Relaxed structures from a DFT study of these cases:
- rutile TiO2 with 4 Si for Ti in 8 formula units; one quasi-random cell, stress-free
- anatase TiO2 with 4 Si for Ti in 8 formula units; one quasi-random cell, stress-free
- α-PbO2-type TiO2 with 4 Si for Ti in 8 formula units; one quasi-random cell, stress-free
- brookite TiO2 with 4 Si for Ti in 8 formula units; one quasi-random cell, stress-free

They can include metastable forms, forms that only their symmetry keeps from distorting, and reference structures, such as a clean host or a free molecule. Many lattices were held, and may come from another functional. Learned potentials proposed many of the starting structures, and made any amorphous part.

A crystal, started in the rutile structure (TiSiO4), relaxed in PBEsol with the lattice free:
{"group": "Cm", "cell": {"a": 12.879, "b": 6.212, "c": 6.256, "beta": 118.95}, "sites": [["O", "2a", 0.1196, 0, 0.9308], ["O", "2a", 0.1197, 0, 0.2947], ["O", "2a", 0.1418, 0.5, 0.4535], ["O", "2a", 0.142, 0.5, 0.8282], ["O", "2a", 0.3609, 0, 0.5539], ["O", "2a", 0.3664, 0, 0.167], ["O", "2a", 0.3782, 0.5, 0.6885], ["O", "2a", 0.3791, 0.5, 0.0582], ["O", "4b", 0.0014, 0.198, 0.4954], ["O", "4b", 0.2485, 0.2888, 0.2429], ["O", "4b", 0.2593, 0.1988, 0.7581], ["O", "4b", 0.4899, 0.1937, 0.9844], ["Si", "2a", 0.2456, 0, 0.2353], ["Si", "2a", 0.2583, 0.5, 0.7554], ["Si", "2a", 0.3726, 0, 0.8888], ["Si", "2a", 0.4981, 0.5, 0.9912], ["Ti", "2a", 0.1238, 0.5, 0.1399], ["Ti", "2a", 0.1291, 0, 0.6189], ["Ti", "2a", 0.3737, 0.5, 0.3672], ["Ti", "2a", 0.4995, 0, 0.532]]}

A crystal, started in the rutile structure (TiSiO4), relaxed in r2SCAN+rVV10 with the lattice free:
{"group": "Cm", "cell": {"a": 12.862, "b": 6.192, "c": 6.236, "beta": 118.87}, "sites": [["O", "2a", 0.1194, 0, 0.9313], ["O", "2a", 0.1196, 0, 0.2944], ["O", "2a", 0.1422, 0.5, 0.8287], ["O", "2a", 0.1424, 0.5, 0.4539], ["O", "2a", 0.3612, 0, 0.5549], ["O", "2a", 0.3658, 0, 0.1657], ["O", "2a", 0.3783, 0.5, 0.6894], ["O", "2a", 0.3789, 0.5, 0.0578], ["O", "4b", 0.0015, 0.1981, 0.4952], ["O", "4b", 0.2486, 0.2876, 0.2433], ["O", "4b", 0.2599, 0.1991, 0.7586], ["O", "4b", 0.4896, 0.194, 0.9846], ["Si", "2a", 0.2455, 0, 0.2358], ["Si", "2a", 0.2584, 0.5, 0.7556], ["Si", "2a", 0.3725, 0, 0.8882], ["Si", "2a", 0.4979, 0.5, 0.9914], ["Ti", "2a", 0.1234, 0.5, 0.138], ["Ti", "2a", 0.1296, 0, 0.62], ["Ti", "2a", 0.3734, 0.5, 0.3671], ["Ti", "2a", 0.4992, 0, 0.5293]]}

A crystal, started in the rutile structure (TiSiO4), relaxed in LDA with the lattice free:
{"group": "Cm", "cell": {"a": 12.801, "b": 6.161, "c": 6.194, "beta": 118.86}, "sites": [["O", "2a", 0.1198, 0, 0.9305], ["O", "2a", 0.1199, 0, 0.2956], ["O", "2a", 0.1412, 0.5, 0.4528], ["O", "2a", 0.142, 0.5, 0.8292], ["O", "2a", 0.3611, 0, 0.5567], ["O", "2a", 0.3669, 0, 0.1672], ["O", "2a", 0.378, 0.5, 0.6878], ["O", "2a", 0.3792, 0.5, 0.0589], ["O", "4b", 0.0014, 0.1982, 0.4956], ["O", "4b", 0.2485, 0.2885, 0.2433], ["O", "4b", 0.2592, 0.1997, 0.758], ["O", "4b", 0.4901, 0.1946, 0.9839], ["Si", "2a", 0.2458, 0, 0.2361], ["Si", "2a", 0.2582, 0.5, 0.7553], ["Si", "2a", 0.3725, 0, 0.8855], ["Si", "2a", 0.4982, 0.5, 0.9914], ["Ti", "2a", 0.1236, 0.5, 0.1382], ["Ti", "2a", 0.129, 0, 0.6196], ["Ti", "2a", 0.3735, 0.5, 0.3672], ["Ti", "2a", 0.4996, 0, 0.5313]]}

A crystal, started in the columbite structure (16 O, 4 Si and 4 Ti atoms), relaxed in PBEsol with the lattice free:
24
Lattice="-0.0573 0.0028 4.6807 4.3396 5.2537 -0.0498 -4.3374 5.2518 0.0561" pbc="T T T"
O 3.355 4.692 0.318
O -1.211 1.993 0.36
O -0.969 4.769 0.372
O -1.057 7.232 0.446
Si 0.084 6.095 1.14
Si -0.149 0.853 1.201
Ti 2.199 3.426 1.203
Ti -2.289 3.594 1.183
O 1.017 1.984 1.902
O 0.961 4.732 1.876
O 1.11 7.235 1.981
O -3.514 4.744 2.133
O -0.993 5.908 2.569
O 3.239 5.912 2.692
O -1.316 3.172 2.791
O -1.157 8.57 2.839
Ti -0.004 4.359 3.486
Si 2.075 7.077 3.486
Ti -2.182 6.871 3.574
Si -0.122 9.777 3.558
O 1.055 8.527 4.221
O 1.151 3.191 4.253
O 0.979 5.969 4.305
O -3.496 5.812 4.474

A crystal, started in the columbite structure (16 O, 4 Si and 4 Ti atoms), loosely relaxed in r2SCAN+rVV10 with the lattice free:
24
Lattice="-0.058 0.0023 4.6718 4.3287 5.2466 -0.0511 -4.3254 5.244 0.0562" pbc="T T T"
O 3.351 4.69 0.313
O -1.206 1.985 0.359
O -0.97 4.764 0.37
O -1.049 7.22 0.449
Si 0.083 6.088 1.138
Si -0.147 0.856 1.199
Ti 2.201 3.432 1.196
Ti -2.285 3.586 1.181
O 1.01 1.979 1.899
O 0.958 4.726 1.865
O 1.106 7.218 1.979
O -3.506 4.739 2.132
O -0.99 5.893 2.562
O 3.23 5.904 2.684
O -1.313 3.163 2.79
O -1.15 8.561 2.837
Ti -0.007 4.353 3.478
Si 2.073 7.062 3.476
Si -0.119 9.76 3.55
Ti -2.181 6.858 3.566
O 1.145 3.184 4.246
O 1.047 8.519 4.209
O 0.979 5.965 4.298
O -3.49 5.802 4.466

A crystal, started in the columbite structure (16 O, 4 Si and 4 Ti atoms), loosely relaxed in LDA with the lattice free:
24
Lattice="-0.0582 0.0026 4.6501 4.311 5.2111 -0.0508 -4.3051 5.2062 0.0567" pbc="T T T"
O 3.329 4.653 0.318
O -1.203 1.98 0.361
O -0.959 4.732 0.364
O -1.045 7.175 0.441
Si 0.088 6.047 1.129
Si -0.152 0.848 1.196
Ti 2.184 3.394 1.195
Ti -2.268 3.573 1.175
O 1.009 1.969 1.894
O 0.96 4.695 1.861
O 1.104 7.18 1.964
O -3.489 4.702 2.123
O -0.984 5.856 2.547
O 3.216 5.863 2.678
O -1.305 3.147 2.77
O -1.148 8.489 2.825
Ti 0 4.322 3.458
Si 2.06 7.021 3.461
Si -0.121 9.689 3.539
Ti -2.166 6.808 3.551
O 1.141 3.158 4.227
O 1.049 8.452 4.19
O 0.974 5.917 4.272
O -3.47 5.759 4.451

A crystal, started in the brookite structure (16 O, 4 Si and 4 Ti atoms), relaxed in PBEsol with the lattice free:
24
Lattice="-0.0111 0.0407 4.9196 0.0287 5.1964 0.0434 -8.7807 -0.0482 0.02" pbc="T T T"
O -6.81 1.768 0.038
O -6.526 4.499 0.135
Si -3.153 2.053 0.623
Si -1.102 4.535 0.59
O -8.717 0.552 0.776
O -4.321 3.378 0.903
O -4.245 0.908 1.502
O -0.143 3.348 1.546
Ti -7.681 1.901 1.744
Ti -5.421 4.657 1.704
O -2.29 2.093 2.171
O -1.932 4.552 2.184
O -6.348 3.035 2.535
O -6.899 0.426 2.731
Si -1.103 3.149 3.034
Ti -3.15 0.514 3.096
O -0.031 1.774 3.333
O -4.443 4.449 3.359
O -0.154 4.359 3.998
O -4.14 1.855 4.099
Si -7.787 0.459 4.215
Ti -5.56 3.073 4.197
O -2.016 3.206 4.66
O -2.284 0.601 4.835

A crystal, started in the brookite structure (16 O, 4 Si and 4 Ti atoms), loosely relaxed in r2SCAN+rVV10 with the lattice free:
24
Lattice="-0.0105 0.0414 4.9054 0.0255 5.1866 0.044 -8.7591 -0.0428 0.0188" pbc="T T T"
O -6.79 1.754 0.04
O -6.525 4.484 0.134
Si -3.147 2.059 0.621
Si -1.103 4.53 0.589
O -8.699 0.553 0.773
O -4.306 3.378 0.897
O -4.235 0.916 1.493
O -0.146 3.346 1.537
Ti -7.672 1.904 1.74
Ti -5.413 4.66 1.7
O -2.28 2.095 2.159
O -1.925 4.542 2.178
O -6.337 3.034 2.525
O -6.885 0.429 2.727
Si -1.1 3.147 3.026
Ti -3.134 0.518 3.088
O -0.038 1.776 3.333
O -4.432 4.442 3.349
O -0.156 4.355 3.982
O -4.124 1.853 4.086
Si -7.768 0.456 4.206
Ti -5.547 3.063 4.187
O -2.011 3.202 4.645
O -2.274 0.599 4.824

A crystal, started in the brookite structure (16 O, 4 Si and 4 Ti atoms), loosely relaxed in LDA with the lattice free:
24
Lattice="-0.0112 0.0401 4.8836 0.0291 5.1578 0.0427 -8.7166 -0.049 0.0202" pbc="T T T"
O -6.757 1.753 0.035
O -6.482 4.465 0.133
Si -3.13 2.039 0.621
Si -1.095 4.503 0.589
O -8.654 0.549 0.774
O -4.29 3.353 0.897
O -4.215 0.901 1.489
O -0.14 3.323 1.533
Ti -7.62 1.89 1.726
Ti -5.389 4.629 1.693
O -2.271 2.076 2.158
O -1.92 4.516 2.169
O -6.301 3.011 2.513
O -6.842 0.417 2.706
Si -1.095 3.121 3.017
Ti -3.128 0.508 3.075
O -0.027 1.756 3.31
O -4.41 4.414 3.337
O -0.152 4.324 3.966
O -4.111 1.84 4.066
Si -7.732 0.453 4.181
Ti -5.516 3.052 4.168
O -2.002 3.18 4.627
O -2.267 0.597 4.801
